Relaxed crystal structures

RbNTeO3F4 (P-1), relaxed in HSE06:
{"group": "P-1", "cell": {"a": 9.644, "b": 9.446, "c": 9.422, "alpha": 75.76, "beta": 88.6, "gamma": 58.25}, "sites": [["Rb", "2i", 0.1413, 0.2722, 0.3629], ["Rb", "2i", 0.3512, 0.7446, 0.7509], ["N", "2i", 0.0036, 0.8123, 0.9971], ["N", "2i", 0.4845, 0.1766, 0.6516], ["Te", "2i", 0.1498, 0.7381, 0.3067], ["Te", "2i", 0.3352, 0.285, 0.9228], ["O", "2i", -0.0205, 0.757, 0.1292], ["O", "2i", 0.1265, 0.8194, 0.9816], ["O", "2i", 0.0979, 0.1447, 0.1042], ["O", "2i", 0.3439, 0.2114, 0.633], ["O", "2i", 0.4096, 0.8962, 0.424], ["O", "2i", 0.5241, 0.2192, 0.7566], ["F", "2i", -0.0618, 0.3923, 0.5996], ["F", "2i", -0.0485, 0.9163, 0.3715], ["F", "2i", 0.1871, 0.5151, 0.7881], ["F", "2i", 0.2561, 0.6753, 0.5], ["F", "2i", 0.2158, 0.3858, 0.0726], ["F", "2i", 0.3224, 0.5083, 0.2937], ["F", "2i", 0.5512, 0.6078, 0.0564], ["F", "2i", 0.5071, 0.1073, 0.0887]]}

RbKSbF5 (Cmcm), relaxed in HSE06:
{"group": "Cmcm", "cell": {"a": 6.424, "b": 14.807, "c": 6.607}, "sites": [["Rb", "4c", 0, 0.2477, 0.25], ["K", "4c", 0, 0.5881, 0.25], ["Sb", "4c", 0, 0.9053, 0.25], ["F", "4c", 0, 0.7724, 0.25], ["F", "16h", 0.2279, 0.1212, 0.5326]]}

RbKSbF5 (Cmcm), relaxed in HSEsol:
{"group": "Cmcm", "cell": {"a": 6.303, "b": 13.944, "c": 6.538}, "sites": [["Rb", "4c", 0, 0.2458, 0.25], ["K", "4c", 0, 0.5771, 0.25], ["Sb", "4c", 0, 0.9113, 0.25], ["F", "4c", 0, 0.7712, 0.25], ["F", "16h", 0.2314, 0.1173, 0.5333]]}

RbLuBeF6 (P21/m), relaxed in HSE06:
{"group": "P2_1/m", "cell": {"a": 6.492, "b": 5.765, "c": 7.249, "beta": 114.26}, "sites": [["Rb", "2e", 0.087, 0.25, 0.2142], ["Lu", "2e", 0.3964, 0.25, 0.8216], ["Be", "2e", 0.7692, 0.25, 0.5366], ["F", "2e", 0.5888, 0.25, 0.6223], ["F", "2e", 1.005, 0.25, 0.7184], ["F", "4f", 0.2526, 0.5323, 0.5958], ["F", "4f", 0.323, 0.5009, 0.0227]]}

Rb2SbF5 (Cmcm), relaxed in HSE06:
{"group": "Cmcm", "cell": {"a": 6.501, "b": 14.521, "c": 6.815}, "sites": [["Rb", "4c", 0, 0.0705, 0.25], ["Rb", "4c", 0, 0.7459, 0.25], ["Sb", "4c", 0, 0.4049, 0.25], ["F", "4c", 0, 0.2701, 0.25], ["F", "16h", 0.2266, 0.3792, 0.0399]]}

Rb2AgLuF6 (I4/m), relaxed in HSE06:
{"group": "I4/m", "cell": {"a": 6.369, "c": 9.244}, "sites": [["Rb", "4d", 0, 0.5, 0.25], ["Ag", "2a", 0, 0, 0], ["Lu", "2b", 0, 0, 0.5], ["F", "4e", 0, 0, 0.2691], ["F", "8h", 0.2146, 0.3246, 0]]}

Rb2AgLuF6 (P21/c), relaxed in HSE06:
{"group": "P2_1/n", "cell": {"a": 6.41, "b": 6.463, "c": 9.063, "beta": 90.09}, "sites": [["Lu", "2a", 0, 0, 0], ["Ag", "2d", 0, 0, 0.5], ["Rb", "4e", 0.5065, 0.9686, 0.2495], ["F", "4e", 0.0665, 0.021, 0.2305], ["F", "4e", 0.7352, 0.1958, 0.032], ["F", "4e", 0.1927, 0.2647, 0.9621]]}

RbBF4 (Pnma), relaxed in HSE06:
{"group": "Pnma", "cell": {"a": 9.2, "b": 5.681, "c": 7.391}, "sites": [["Rb", "4c", 0.1873, 0.25, 0.1598], ["B", "4c", 0.0584, 0.25, 0.6935], ["F", "4c", 0.1645, 0.25, 0.5587], ["F", "4c", 0.4197, 0.25, 0.8809], ["F", "8d", 0.0761, 0.0491, 0.8027]]}
